Relaxed crystal structures

CoP (Pnma), relaxed in r2SCAN+rVV10:
{"group": "Pnma", "cell": {"a": 4.993, "b": 3.251, "c": 5.53}, "sites": [["Co", "4c", -0.0009, 0.25, 0.2008], ["P", "4c", 0.1919, 0.25, 0.5811]]}

Ni2In3 (P-3m1), relaxed in r2SCAN+rVV10:
{"group": "P-3m1", "cell": {"a": 4.362, "c": 5.266}, "sites": [["Ni", "2d", "1/3", "2/3", 0.1415], ["In", "1a", 0, 0, 0], ["In", "2d", "1/3", "2/3", 0.6464]]}
